Relaxed structures: Fm-3m TiN(100) on F-43m ScNiSb(100)

4 cells of TiN(100) on 2 of ScNiSb(100), with [01-1] along [001]; the film is strained by +1.3% and +1.3% in the plane and −0.3% along its normal. The learned potential PET-MAD placed the film on the substrate, for up to three pairs of terminations. DFT then relaxed up to 6 Å on each side of the interface, with the rest of the substrate held and the rest of the film rigid, and the same atoms of each slab alone.

The strained slab of Fm-3m TiN(100) alone (24 N and 24 Ti atoms), relaxed in r2SCAN+rVV10:
48
Lattice="4.2891 4.2891 0 -4.2891 4.2891 0 0 0 24" pbc="T T F"
N -0.01 2.162 6.717
N -2.155 4.306 6.717
N 2.134 4.307 6.717
N -0.01 6.451 6.717
Ti -0.011 0.017 6.876
Ti -2.155 2.162 6.876
Ti 2.134 2.161 6.876
Ti -0.01 4.306 6.876
N -0.01 0.017 8.841
N -2.155 2.162 8.84
N 2.134 2.162 8.841
N -0.01 4.306 8.84
Ti -0.01 2.161 8.875
Ti -2.155 4.307 8.875
Ti 2.135 4.306 8.875
Ti -0.011 6.452 8.875
Ti -0.01 0.017 10.928
Ti -2.154 2.162 10.928
Ti 2.134 2.162 10.928
Ti -0.01 4.306 10.928
N -0.01 2.162 10.975
N -2.155 4.306 10.975
N 2.134 4.306 10.975
N -0.01 6.451 10.975
N -0.009 0.018 13.04
N -2.153 2.162 13.04
N 2.136 2.162 13.04
N -0.009 4.307 13.04
Ti -0.011 2.163 13.067
Ti -2.156 4.308 13.067
Ti 2.133 4.308 13.067
Ti -0.011 6.452 13.067
Ti -0.01 0.016 15.139
Ti -2.155 2.161 15.139
Ti 2.134 2.161 15.139
Ti -0.01 4.306 15.139
N -0.009 2.161 15.159
N -2.154 4.305 15.159
N 2.136 4.305 15.159
N -0.009 6.45 15.159
Ti -0.008 2.16 17.127
Ti -2.153 4.305 17.127
Ti 2.136 4.305 17.127
Ti -0.008 6.449 17.127
N -0.007 0.018 17.295
N -2.152 2.163 17.295
N 2.137 2.163 17.295
N -0.007 4.307 17.295
